Relaxed point defects in AlNbN2 (P63/mmc)

Each is one defect in a periodic cell, named by the atoms that it adds and removes. Nearby atoms may have rearranged, and its site needn't be the most stable one. Unless it was free, the lattice is the bulk crystal's, which may come from another functional.

Al in place of one Nb atom (Al25N48Nb23, charge +4), loosely relaxed in r2SCAN:
96
Lattice="8.7579 5.0564 0 0 10.1128 0 0 0 10.246" pbc="T T T"
Al 4.374 2.526 0.003
Al 0 5.059 0.002
Al 2.914 5.054 0.002
Al 5.837 5.055 0.002
Al 1.459 7.59 0.003
Al 4.385 7.583 0.004
Al 2.922 10.112 0.002
Al 5.843 10.109 0.004
Al 7.298 12.647 0.002
N 0 1.686 1.11
N 2.916 1.683 1.1
N 1.45 4.209 1.097
N 4.376 4.213 1.104
N 7.297 4.224 1.097
N -0.001 6.744 1.104
N 2.921 6.745 1.103
N 5.842 6.735 1.099
N 1.46 9.274 1.099
N 4.386 9.266 1.105
N 7.306 9.27 1.098
N 5.838 11.795 1.104
Nb 2.91 3.369 2.553
Nb 1.463 5.902 2.553
Nb 4.375 5.895 2.559
Nb 7.3 5.905 2.554
Nb 2.925 8.431 2.556
Nb 5.851 8.422 2.556
Nb 8.753 8.424 2.554
Nb 4.378 10.949 2.556
Nb 1.462 10.954 2.557
Nb 7.301 10.959 2.559
Nb 5.838 13.48 2.553
Nb 8.756 13.493 2.553
N 0 1.686 4.001
N 2.913 1.682 4.012
N 1.452 4.214 4.01
N 4.373 4.21 4.007
N 7.295 4.22 4.011
N 0 6.749 4.006
N 2.917 6.743 4.008
N 5.843 6.736 4.013
N 1.46 9.277 4.012
N 4.382 9.268 4.008
N 7.306 9.269 4.014
N 5.838 11.799 4.007
Al 0 0.014 5.128
Al 1.448 2.522 5.128
Al 4.374 2.526 5.107
Al 0 5.06 5.109
Al 2.914 5.054 5.108
Al 5.836 5.055 5.109
Al 1.459 7.591 5.107
Al 4.385 7.583 5.109
Al 7.31 7.578 5.128
Al 2.922 10.111 5.111
Al 5.843 10.108 5.109
Al 7.298 12.647 5.108
N 5.835 3.373 6.249
N 1.456 5.902 6.249
N 4.376 5.9 6.249
N 2.923 8.43 6.248
N 4.379 10.951 6.248
N 7.296 10.958 6.248
N 1.423 0.864 6.296
N 0.001 3.332 6.299
N 2.903 3.363 6.259
N 7.332 5.918 6.3
N 5.855 8.418 6.254
N 8.756 13.503 6.258
Al 0.001 1.684 7.673
Nb 4.363 4.207 7.678
Nb 7.256 4.207 7.677
Nb 1.443 4.254 7.677
Nb 2.92 6.747 7.679
Nb 5.812 6.712 7.681
Nb 1.499 9.263 7.678
Nb 4.393 9.262 7.679
Nb 7.311 9.308 7.68
Nb 2.945 11.766 7.678
Nb 5.835 11.795 7.68
Nb 8.755 11.815 7.678
N 1.429 0.861 9.062
N 2.904 3.361 9.097
N 5.837 3.37 9.109
N 1.459 5.902 9.109
N 4.377 5.898 9.106
N 7.331 5.92 9.055
N 0 8.446 9.099
N 2.923 8.429 9.11
N 5.859 8.416 9.103
N 8.757 8.388 9.055
N 4.379 10.951 9.11
N 7.299 10.958 9.107
Al 0.001 0.015 10.228
Al 1.446 2.52 10.227
Al 7.31 7.578 10.228

Al in place of one Nb atom (Al25N48Nb23, charge +3, atomic moments summing to 0.8 μB), loosely relaxed in r2SCAN:
96
Lattice="8.7579 5.0564 0 0 10.1128 0 0 0 10.246" pbc="T T T"
Al 4.375 2.528 0.005
Al 0.001 5.054 0.002
Al 2.916 5.054 0.002
Al 5.842 5.057 0.002
Al 1.458 7.588 0.005
Al 4.383 7.585 0.005
Al 2.92 10.113 0.002
Al 5.84 10.11 0.005
Al 7.299 12.646 0.002
N 1.453 4.211 1.099
N 4.376 4.214 1.105
N 7.297 4.221 1.099
N 2.921 6.741 1.102
N 5.842 6.739 1.098
N 8.755 6.743 1.109
N 1.461 9.277 1.099
N 4.382 9.268 1.105
N 7.303 9.269 1.098
N 2.915 11.794 1.099
N 5.84 11.798 1.102
N 8.756 11.8 1.105
Nb 2.914 3.369 2.553
Nb 1.465 5.9 2.555
Nb 4.375 5.895 2.557
Nb 7.3 5.905 2.554
Nb 0 8.433 2.553
Nb 2.921 8.426 2.556
Nb 5.848 8.423 2.557
Nb 8.753 8.422 2.554
Nb 1.46 10.955 2.558
Nb 4.382 10.954 2.556
Nb 7.299 10.961 2.556
Nb 5.84 13.48 2.555
N 1.456 4.213 4.011
N 4.375 4.213 4.005
N 7.297 4.218 4.011
N 2.919 6.74 4.009
N 5.844 6.738 4.012
N 8.756 6.743 4.002
N 1.461 9.278 4.013
N 4.379 9.27 4.006
N 7.304 9.267 4.012
N 2.913 11.793 4.013
N 5.84 11.8 4.009
N 8.756 11.803 4.005
Al 1.446 2.523 5.124
Al 4.375 2.527 5.106
Al 0 5.053 5.109
Al 2.917 5.054 5.107
Al 5.842 5.058 5.11
Al 8.756 5.07 5.125
Al 1.458 7.589 5.106
Al 4.383 7.584 5.108
Al 7.31 7.578 5.128
Al 2.919 10.113 5.111
Al 5.841 10.11 5.108
Al 7.3 12.645 5.107
N 2.907 3.367 6.248
N 5.84 3.374 6.248
N 1.457 5.897 6.247
N 4.378 5.901 6.247
N 2.92 8.433 6.245
N 4.374 10.954 6.245
N 7.298 10.956 6.247
N 8.755 13.499 6.249
N 1.418 0.865 6.291
N 7.329 5.924 6.295
N 5.856 8.417 6.253
N 8.75 8.389 6.293
Al 0.024 1.675 7.672
Nb 1.455 4.234 7.678
Nb 4.365 4.209 7.677
Nb 7.276 4.206 7.678
Nb 2.913 6.747 7.679
Nb 5.813 6.715 7.681
Nb 1.487 9.267 7.679
Nb 4.391 9.264 7.678
Nb 7.309 9.306 7.681
Nb 2.933 11.778 7.679
Nb 5.833 11.799 7.679
Nb 8.755 11.814 7.677
N 1.421 0.863 9.067
N 2.909 3.366 9.108
N 5.841 3.371 9.11
N 1.46 5.897 9.111
N 4.379 5.898 9.108
N 7.329 5.924 9.061
N -0.001 8.44 9.108
N 2.922 8.432 9.112
N 5.859 8.416 9.104
N 8.75 8.386 9.062
N 4.377 10.951 9.113
N 7.3 10.956 9.108
Al 1.445 2.522 10.231
Al 8.756 5.072 10.231
Al 7.309 7.578 10.228

Al in place of one Nb atom (Al25N48Nb23, charge +1, atomic moments summing to 0.8 μB), loosely relaxed in r2SCAN:
96
Lattice="8.7579 5.0564 0 0 10.1128 0 0 0 10.246" pbc="T T T"
Al 4.377 2.529 0.001
Al 2.92 5.054 0
Al 1.457 7.586 0.001
Al 4.381 7.586 0.001
Al 5.839 10.111 0.001
Al 7.3 12.642 0.001
N 0 1.686 1.109
N 2.914 1.684 1.098
N 1.456 4.211 1.098
N 4.38 4.214 1.102
N 7.3 4.218 1.1
N 0.001 6.741 1.101
N 2.919 6.742 1.102
N 5.842 6.743 1.1
N 1.459 9.276 1.098
N 4.378 9.271 1.103
N 7.3 9.267 1.098
N 5.839 11.799 1.102
Nb 1.46 0.844 2.556
Nb 0.001 3.37 2.555
Nb 2.917 3.368 2.555
Nb 5.84 3.371 2.555
Nb 1.46 5.899 2.555
Nb 4.381 5.898 2.556
Nb 7.299 5.9 2.555
Nb 0.001 8.431 2.555
Nb 2.922 8.427 2.556
Nb 5.843 8.425 2.556
Nb 4.381 10.955 2.556
Nb 7.301 10.956 2.556
N 0.002 1.686 4.001
N 2.915 1.684 4.014
N 1.457 4.211 4.013
N 4.381 4.213 4.009
N 7.3 4.217 4.01
N 0.002 6.741 4.009
N 2.92 6.741 4.008
N 5.844 6.741 4.01
N 1.459 9.274 4.013
N 4.378 9.271 4.009
N 7.303 9.267 4.012
N 5.84 11.798 4.008
Al 1.446 2.522 5.127
Al 4.377 2.529 5.11
Al -0.001 5.047 5.118
Al 2.92 5.054 5.111
Al 5.848 5.062 5.117
Al 8.756 5.072 5.128
Al 1.458 7.587 5.11
Al 4.381 7.586 5.11
Al 7.313 7.575 5.132
Al 2.914 10.116 5.114
Al 5.839 10.111 5.111
Al 7.301 12.642 5.11
N 2.912 3.369 6.238
N 5.84 3.376 6.24
N 1.456 5.895 6.241
N 4.382 5.902 6.236
N 2.916 8.432 6.235
N 5.841 8.425 6.237
N 4.373 10.957 6.235
N 7.298 10.952 6.236
N 8.755 13.492 6.238
N 1.417 0.866 6.28
N 7.328 5.917 6.267
N 8.756 8.388 6.275
Al 0.001 1.684 7.674
Nb 1.461 4.222 7.678
Nb 4.374 4.214 7.678
Nb 2.92 6.745 7.678
Nb 5.826 6.741 7.678
Nb 1.471 9.268 7.678
Nb 4.379 9.27 7.678
Nb 7.297 9.28 7.678
Nb 2.924 11.793 7.678
Nb 5.838 11.796 7.678
Nb 8.755 11.804 7.678
Nb 7.29 14.318 7.679
N 1.42 0.865 9.077
N 0 3.332 9.081
N 2.915 3.367 9.119
N 5.842 3.374 9.117
N 1.459 5.895 9.117
N 4.384 5.9 9.12
N 7.327 5.916 9.091
N 0 8.434 9.119
N 2.918 8.432 9.122
N 5.843 8.424 9.119
N 4.374 10.956 9.121
N 7.3 10.952 9.12
Al 1.444 2.522 10.228
Al 5.848 5.063 10.24
Al 8.755 5.074 10.228
Al 7.312 7.575 10.225
Al 2.915 10.115 10.244
Al 8.757 10.104 10.24

Al in place of one Nb atom (Al25N48Nb23, charge -1, atomic moments summing to 0.8 μB), loosely relaxed in r2SCAN:
96
Lattice="8.7579 5.0564 0 0 10.1128 0 0 0 10.246" pbc="T T T"
N 0.001 1.686 1.115
N 2.916 1.689 1.107
N 1.459 4.21 1.104
N 4.385 4.217 1.106
N 7.301 4.216 1.104
N 0 6.736 1.107
N 2.918 6.742 1.107
N 5.841 6.745 1.104
N 1.456 9.272 1.106
N 4.374 9.273 1.11
N 7.298 9.266 1.103
N 5.839 11.8 1.108
Nb 1.456 0.844 2.555
Nb 2.922 3.371 2.556
Nb 5.84 3.372 2.556
Nb 1.462 5.897 2.556
Nb 4.381 5.899 2.556
Nb 7.305 5.902 2.555
Nb 0.003 8.428 2.556
Nb 2.916 8.427 2.556
Nb 5.844 8.427 2.556
Nb 8.757 8.422 2.555
Nb 4.379 10.958 2.556
Nb 7.299 10.95 2.556
N 0.002 1.685 3.995
N 2.917 1.689 4.004
N 1.46 4.209 4.006
N 4.385 4.216 4.004
N 7.302 4.216 4.007
N 0.001 6.735 4.003
N 2.92 6.741 4.004
N 5.843 6.744 4.006
N 1.456 9.271 4.005
N 4.375 9.272 4.002
N 7.299 9.266 4.007
N 5.84 11.798 4.003
Al 0 0.018 5.144
Al 1.444 2.519 5.144
Al 4.378 2.53 5.117
Al 2.92 5.055 5.118
Al 5.852 5.065 5.13
Al 1.457 7.585 5.117
Al 4.378 7.588 5.118
Al 7.314 7.575 5.144
Al 2.906 10.121 5.128
Al 5.836 10.112 5.118
Al 8.757 10.098 5.13
Al 7.3 12.641 5.118
N 1.44 0.854 6.232
N 2.927 3.378 6.224
N 5.842 3.374 6.229
N 1.459 5.895 6.229
N 4.38 5.903 6.225
N 7.32 5.917 6.242
N 2.913 8.429 6.225
N 5.83 8.433 6.228
N 8.753 8.401 6.24
N 4.374 10.96 6.226
N 7.295 10.953 6.224
N 8.756 13.474 6.224
Al 0.008 1.681 7.67
Nb 2.897 1.704 7.678
Nb 1.463 4.19 7.678
Nb 4.387 4.222 7.678
Nb 2.918 6.745 7.678
Nb 5.848 6.753 7.678
Nb 1.433 9.28 7.678
Nb 4.362 9.278 7.678
Nb 7.294 9.255 7.678
Nb 5.835 11.799 7.678
Nb 8.753 11.786 7.678
Nb 7.32 14.334 7.678
N 1.442 0.853 9.124
N 2.929 3.376 9.133
N 1.461 5.894 9.127
N 4.381 5.903 9.132
N 7.32 5.914 9.116
N 0 8.416 9.133
N 2.915 8.428 9.133
N 5.831 8.432 9.129
N 8.755 8.402 9.118
N 4.376 10.958 9.132
N 7.296 10.952 9.133
N 5.844 13.485 9.128
Al 0 0.019 10.21
Al 1.443 2.519 10.211
Al 4.378 2.53 10.24
Al -0.001 5.041 10.227
Al 2.92 5.055 10.24
Al 5.852 5.065 10.227
Al 1.458 7.584 10.24
Al 4.379 7.587 10.24
Al 7.315 7.575 10.211
Al 2.907 10.12 10.23
Al 5.837 10.111 10.24
Al 7.3 12.641 10.24

Al in place of one N atom (Al25N47Nb24, charge +2, atomic moments summing to 1.4 μB), loosely relaxed in r2SCAN:
96
Lattice="8.7579 5.0564 0 0 10.1128 0 0 0 10.246" pbc="T T T"
Al -0.001 5.045 0.001
Al 5.846 5.061 0.001
Al 2.911 10.117 0.001
Al 4.481 12.662 -0.001
Al 1.904 2.782 0.077
Al 6.859 7.835 0.071
Al 0 9.601 0.079
Al 0.004 1.685 0.231
N 4.391 4.223 1.117
N 1.517 4.299 1.123
N 2.918 6.742 1.128
N 5.736 6.751 1.124
N 1.508 9.178 1.123
N 4.366 9.277 1.12
N 7.24 9.353 1.123
N 3.024 11.804 1.123
N 5.838 11.799 1.129
N 8.756 11.784 1.119
N 7.252 14.234 1.124
Nb 0 3.37 2.509
Nb 7.302 5.9 2.507
Nb 1.466 10.953 2.51
Nb 2.94 3.381 2.595
Nb 1.465 5.898 2.578
Nb 4.38 5.905 2.578
Nb 0.002 8.409 2.595
Nb 2.919 8.422 2.579
Nb 5.824 8.438 2.593
Nb 4.381 10.959 2.579
Nb 7.295 10.951 2.578
Nb 5.843 13.482 2.578
N 0.003 1.684 3.966
N 2.916 1.689 4.008
N 1.462 4.206 4.007
N 4.388 4.219 4.021
N 0.001 6.732 4.02
N 2.92 6.74 4.017
N 5.846 6.744 4.005
N 1.456 9.272 4.008
N 4.373 9.274 4.019
N 7.301 9.264 4.007
N 5.84 11.799 4.016
N 7.306 14.329 4.006
Al 0 0.007 5.104
Al 1.454 2.525 5.106
Al 4.378 2.531 5.125
Al 0 5.04 5.115
Al 2.921 5.055 5.126
Al 5.854 5.065 5.113
Al 1.457 7.584 5.125
Al 4.38 7.586 5.125
Al 7.305 7.581 5.105
Al 2.905 10.121 5.115
Al 5.838 10.111 5.126
Al 7.3 12.64 5.125
N 1.451 0.847 6.239
N 2.922 3.375 6.238
N 1.461 5.887 6.234
N 4.387 5.908 6.235
N 7.303 5.903 6.238
N 2.906 8.432 6.235
N 5.834 8.43 6.236
N 8.757 8.42 6.239
N 7.295 10.944 6.234
N 4.368 10.965 6.234
N 5.85 13.489 6.234
N 8.756 13.479 6.236
Nb 2.915 1.696 7.678
Nb 1.466 4.209 7.679
Nb 4.404 4.228 7.663
Nb -0.001 6.714 7.662
Nb 2.916 6.742 7.665
Nb 8.754 6.739 7.675
Nb 5.839 6.752 7.677
Nb 1.446 9.266 7.678
Nb 4.352 9.287 7.662
Nb 7.288 9.267 7.678
Nb 5.837 11.8 7.665
Nb 7.308 14.322 7.679
N 3.024 3.431 9.09
N 1.472 5.877 9.121
N 4.392 5.921 9.121
N 0 8.306 9.09
N 2.895 8.428 9.12
N 5.733 8.488 9.09
N 7.286 10.933 9.122
N 4.366 10.977 9.12
N 5.865 13.484 9.121
N 1.408 0.873 9.218
N 7.348 5.93 9.217
N 8.756 8.365 9.219
Al 2.988 5.133 10.244
Al 1.491 7.485 10.245
Al 4.279 7.606 10.244
Al 5.77 10.188 10.244
Al 7.266 12.542 10.244

Al in place of one N atom (Al25N47Nb24, charge +4), loosely relaxed in r2SCAN:
96
Lattice="8.7579 5.0564 0 0 10.1128 0 0 0 10.246" pbc="T T T"
Al 0 5.055 0.006
Al 5.84 5.057 0.006
Al 8.756 6.743 0.043
Al 2.918 10.113 0.008
Al 1.929 2.796 0.073
Al 6.829 7.855 0.071
Al 0.003 9.573 0.072
N 4.389 4.222 1.121
N 1.501 4.278 1.132
N 2.917 6.741 1.131
N 5.762 6.75 1.135
N 1.496 9.2 1.132
N 4.369 9.276 1.127
N 7.254 9.332 1.134
N 2.999 11.802 1.133
N 5.838 11.8 1.131
N 8.756 11.786 1.123
N 7.264 14.259 1.131
Nb 7.3 5.901 2.541
Nb 8.756 8.429 2.543
Nb 2.938 3.384 2.599
Nb 1.463 5.897 2.578
Nb 4.379 5.903 2.578
Nb 0 8.407 2.598
Nb 2.915 8.424 2.579
Nb 5.823 8.439 2.598
Nb 1.469 10.95 2.55
Nb 4.38 10.959 2.579
Nb 7.294 10.95 2.578
Nb 5.842 13.484 2.578
N 0.002 1.685 3.984
N 2.91 1.685 4.002
N 1.455 4.203 4
N 4.386 4.218 4.016
N 7.305 4.224 4
N 0 6.734 4.014
N 2.919 6.739 4.012
N 5.852 6.738 3.998
N 1.456 9.279 4.002
N 4.375 9.272 4.012
N 7.309 9.261 4
N 5.84 11.8 4.012
Al 0 0.003 5.116
Al 1.457 2.527 5.116
Al 4.382 2.531 5.127
Al 0 5.045 5.122
Al 2.923 5.058 5.127
Al 5.849 5.062 5.121
Al 1.458 7.581 5.127
Al 4.377 7.585 5.127
Al 7.303 7.582 5.115
Al 2.911 10.118 5.123
Al 5.837 10.114 5.127
Al 7.298 12.637 5.127
N 1.458 0.844 6.239
N -0.001 3.371 6.239
N 2.925 3.375 6.237
N 1.463 5.885 6.236
N 4.389 5.909 6.235
N 7.298 5.899 6.239
N 2.904 8.432 6.235
N 5.833 8.43 6.233
N 7.294 10.942 6.234
N 4.367 10.966 6.235
N 5.853 13.488 6.236
N 8.757 13.477 6.236
Nb 8.755 6.743 7.637
Nb 2.921 1.701 7.674
Nb 1.474 4.207 7.674
Nb 4.409 4.232 7.662
Nb 2.92 6.742 7.664
Nb 5.833 6.758 7.674
Nb 1.448 9.26 7.673
Nb 4.346 9.288 7.661
Nb 7.282 9.267 7.674
Nb 5.839 11.798 7.664
Nb 8.756 11.762 7.662
Nb 7.311 14.316 7.674
N 3.035 3.436 9.084
N 1.474 5.868 9.12
N 4.399 5.925 9.124
N 0.001 8.294 9.084
N 2.887 8.433 9.122
N 5.722 8.495 9.085
N 7.286 10.925 9.124
N 4.358 10.98 9.122
N 5.873 13.487 9.121
N 1.392 0.881 9.249
N 0.002 3.295 9.238
N 7.363 5.935 9.236
Al 2.995 5.139 10.24
Al 1.493 7.476 10.241
Al 4.268 7.608 10.24
Al 5.762 10.197 10.241
Al 7.265 12.534 10.24
Al 4.489 12.666 10.241

Al in place of one N atom (Al25N47Nb24, charge -2), loosely relaxed in r2SCAN:
96
Lattice="8.7579 5.0564 0 0 10.1128 0 0 0 10.246" pbc="T T T"
Al 2.94 5.085 0.009
Al 5.849 5.064 0.018
Al 1.472 7.554 0.01
Al 4.344 7.591 0.01
Al 2.9 10.124 0.018
Al 5.814 10.139 0.01
Al 8.755 10.1 0.016
Al 4.41 12.643 0.01
Al 7.283 12.608 0.009
Al 0.002 1.681 1.109
N 4.372 4.209 1.11
N 1.491 4.277 1.099
N 0.001 6.749 1.11
N 2.92 6.741 1.104
N 5.765 6.738 1.099
N 1.497 9.213 1.104
N 4.383 9.268 1.108
N 7.265 9.335 1.099
N 2.986 11.794 1.104
N 5.839 11.798 1.105
N 7.258 14.266 1.1
Nb 2.911 3.362 2.573
Nb 0 3.452 2.631
Nb 1.469 5.915 2.568
Nb 4.36 5.892 2.569
Nb 7.226 5.857 2.633
Nb 0.003 8.437 2.573
Nb 2.934 8.414 2.571
Nb 5.849 8.421 2.574
Nb 1.533 10.913 2.638
Nb 4.397 10.95 2.571
Nb 7.295 10.974 2.57
Nb 5.828 13.467 2.568
N 4.377 4.21 4.023
N 0.002 6.744 4.022
N 2.921 6.741 4.03
N 4.383 9.267 4.025
N 5.84 11.796 4.03
N 0 1.684 4.061
N 1.493 4.238 4.057
N 5.799 6.759 4.056
N 1.467 9.226 4.058
N 7.265 9.294 4.056
N 2.96 11.813 4.058
N 7.293 14.283 4.057
Al 1.459 2.528 5.123
Al 4.38 2.531 5.124
Al -0.001 5.06 5.115
Al 2.922 5.056 5.123
Al 5.834 5.054 5.115
Al 8.757 5.056 5.123
Al 1.457 7.581 5.124
Al 4.377 7.588 5.124
Al 7.297 7.585 5.124
Al 2.922 10.111 5.118
Al 5.834 10.112 5.124
Al 7.299 12.638 5.123
N 2.921 3.374 6.242
N 5.828 3.367 6.238
N 1.457 5.908 6.238
N 4.37 5.895 6.238
N 7.286 5.895 6.235
N 2.923 8.422 6.238
N 5.83 8.431 6.243
N 8.755 8.438 6.235
N 1.466 10.951 6.236
N 4.384 10.953 6.239
N 7.296 10.964 6.238
N 8.755 13.479 6.242
Nb 1.454 4.224 7.665
Nb 4.383 4.218 7.676
Nb 7.286 4.212 7.665
Nb 2.919 6.741 7.682
Nb 5.83 6.735 7.668
Nb 8.753 6.743 7.679
Nb 1.466 9.268 7.668
Nb 4.371 9.274 7.679
Nb 7.298 9.279 7.668
Nb 2.923 11.792 7.669
Nb 5.838 11.797 7.682
Nb 8.755 11.791 7.676
N 0.001 3.399 9.089
N 2.967 3.398 9.106
N 1.461 5.898 9.126
N 4.379 5.901 9.127
N 7.274 5.883 9.088
N -0.001 8.37 9.106
N 2.913 8.426 9.129
N 5.791 8.454 9.106
N 1.475 10.943 9.096
N 4.376 10.96 9.13
N 7.295 10.953 9.128
N 5.839 13.482 9.127
Al 1.633 2.647 10.156
Al 7.116 7.69 10.161
Al 8.746 14.957 10.153

Al in place of one N atom (Al25N47Nb24, charge +3, atomic moments summing to 0.7 μB), loosely relaxed in r2SCAN:
96
Lattice="8.7579 5.0564 0 0 10.1128 0 0 0 10.246" pbc="T T T"
Al -0.001 5.05 0.002
Al 5.842 5.062 0.004
Al 6.854 7.851 0.045
Al 2.915 10.119 0.006
Al 0.001 1.665 0.128
Al 1.904 2.798 0.058
Al 0 9.575 0.119
N 4.391 4.219 1.12
N 1.511 4.293 1.122
N 2.924 6.738 1.13
N 5.769 6.748 1.126
N 1.508 9.172 1.143
N 4.369 9.274 1.122
N 7.249 9.34 1.121
N 2.993 11.801 1.127
N 5.833 11.794 1.131
N 8.757 11.78 1.119
N 7.249 14.225 1.137
Nb 0.006 3.365 2.513
Nb 7.318 5.868 2.525
Nb 1.456 10.925 2.536
Nb 2.932 3.381 2.593
Nb 1.463 5.892 2.579
Nb 4.388 5.899 2.576
Nb 2.925 8.415 2.581
Nb 5.831 8.436 2.591
Nb 7.297 10.947 2.577
Nb 4.377 10.951 2.577
Nb 8.756 13.447 2.605
Nb 5.841 13.473 2.582
N 0.004 1.676 3.973
N 2.907 1.681 4.002
N 1.463 4.202 4.001
N 4.386 4.214 4.016
N 0.001 6.727 4.024
N 2.924 6.736 4.014
N 5.856 6.737 3.999
N 1.46 9.271 4.007
N 4.377 9.268 4.014
N 7.302 9.258 3.999
N 5.836 11.795 4.014
N 7.302 14.327 4.008
Al 0 0.004 5.118
Al 1.455 2.526 5.107
Al 4.377 2.53 5.125
Al 0 5.042 5.114
Al 2.924 5.057 5.123
Al 5.851 5.064 5.119
Al 1.461 7.581 5.131
Al 4.382 7.584 5.125
Al 7.305 7.581 5.104
Al 2.909 10.119 5.122
Al 5.837 10.112 5.123
Al 7.297 12.637 5.131
N 1.453 0.85 6.242
N 2.923 3.379 6.235
N 5.851 3.38 6.237
N 1.463 5.89 6.235
N 4.388 5.911 6.233
N 7.3 5.905 6.24
N 2.903 8.437 6.237
N 5.833 8.434 6.232
N 8.757 8.427 6.232
N 7.293 10.948 6.233
N 4.366 10.968 6.234
N 8.756 13.483 6.242
Nb 2.918 1.706 7.676
Nb 1.467 4.216 7.673
Nb 4.406 4.234 7.662
Nb 2.919 6.747 7.665
Nb 5.834 6.762 7.674
Nb 8.753 6.754 7.656
Nb 1.445 9.271 7.683
Nb 4.348 9.292 7.661
Nb 7.287 9.275 7.67
Nb 5.835 11.804 7.665
Nb 8.757 11.771 7.665
Nb 7.309 14.326 7.683
N 3.03 3.441 9.084
N 1.473 5.877 9.119
N 4.395 5.927 9.122
N 0 8.313 9.097
N 2.891 8.436 9.124
N 5.724 8.5 9.081
N 7.285 10.934 9.121
N 4.361 10.983 9.122
N 5.867 13.49 9.123
N 1.412 0.911 9.24
N 7.339 5.972 9.229
N 8.754 8.364 9.218
Al 2.994 5.136 10.242
Al 1.496 7.479 10.245
Al 4.278 7.608 10.242
Al 5.765 10.192 10.241
Al 7.26 12.536 10.244
Al 4.48 12.665 10.244

Al in place of one N atom (Al25N47Nb24, charge +1, atomic moments summing to 0.7 μB), loosely relaxed in r2SCAN:
96
Lattice="8.7579 5.0564 0 0 10.1128 0 0 0 10.246" pbc="T T T"
Al 1.86 2.781 0.041
Al 5.85 5.067 0.002
Al 1.499 7.484 0.001
Al 4.293 7.606 0.001
Al 6.902 7.835 0.046
Al 2.908 10.123 0
Al 7.258 12.542 0.001
Al 4.465 12.662 0.001
Al 0.002 9.589 0.126
Al 0.003 1.641 0.386
N 4.389 4.218 1.117
N 1.518 4.305 1.108
N 2.925 6.734 1.127
N 5.746 6.749 1.118
N 1.52 9.143 1.135
N 4.366 9.274 1.117
N 7.233 9.365 1.11
N 3.008 11.802 1.112
N 5.829 11.792 1.127
N 8.756 11.778 1.115
N 7.241 14.204 1.133
Nb 7.314 5.87 2.506
Nb 8.749 8.416 2.481
Nb 1.445 10.916 2.504
Nb 2.925 3.373 2.585
Nb 1.465 5.889 2.575
Nb 4.385 5.897 2.575
Nb 0.004 8.387 2.604
Nb 2.924 8.409 2.582
Nb 5.835 8.435 2.586
Nb 7.293 10.948 2.575
Nb 4.375 10.951 2.576
Nb 5.838 13.47 2.58
N 0.001 1.675 3.965
N 2.915 1.684 4.01
N 1.468 4.203 4.005
N 4.385 4.214 4.018
N 0.001 6.721 4.027
N 2.925 6.734 4.018
N 5.845 6.741 4.011
N 1.46 9.258 4.018
N 4.375 9.269 4.02
N 7.292 9.263 4.007
N 5.834 11.794 4.017
N 7.301 14.317 4.019
Al 0 0.006 5.112
Al 1.452 2.524 5.094
Al 4.373 2.53 5.122
Al 0 5.037 5.102
Al 2.922 5.053 5.12
Al 5.854 5.066 5.114
Al 1.46 7.584 5.129
Al 4.386 7.585 5.124
Al 7.306 7.58 5.096
Al 2.904 10.121 5.114
Al 5.836 10.111 5.121
Al 7.298 12.641 5.129
N 1.449 0.854 6.242
N -0.001 3.369 6.228
N 2.925 3.38 6.233
N 5.848 3.382 6.236
N 1.464 5.897 6.23
N 4.388 5.91 6.233
N 7.306 5.91 6.244
N 2.908 8.437 6.236
N 5.832 8.437 6.234
N 4.369 10.968 6.233
N 7.293 10.955 6.23
N 8.757 13.486 6.243
Nb -0.001 1.704 7.696
Nb 2.917 1.704 7.676
Nb 1.464 4.222 7.668
Nb 4.403 4.235 7.663
Nb 7.307 4.221 7.689
Nb 0 6.725 7.663
Nb 2.922 6.75 7.665
Nb 5.838 6.76 7.678
Nb 1.45 9.278 7.687
Nb 4.355 9.291 7.662
Nb 7.293 9.28 7.668
Nb 5.835 11.808 7.666
N 3.021 3.438 9.087
N 1.475 5.888 9.115
N 4.391 5.924 9.122
N 0.001 8.322 9.1
N 2.9 8.432 9.123
N 5.741 8.494 9.089
N 7.285 10.946 9.116
N 4.369 10.98 9.119
N 5.859 13.488 9.126
N 1.431 0.904 9.212
N 0.004 3.37 9.154
N 7.334 5.963 9.224
Al -0.001 5.046 10.236
Al 2.987 5.126 10.242
Al 5.771 10.182 10.242
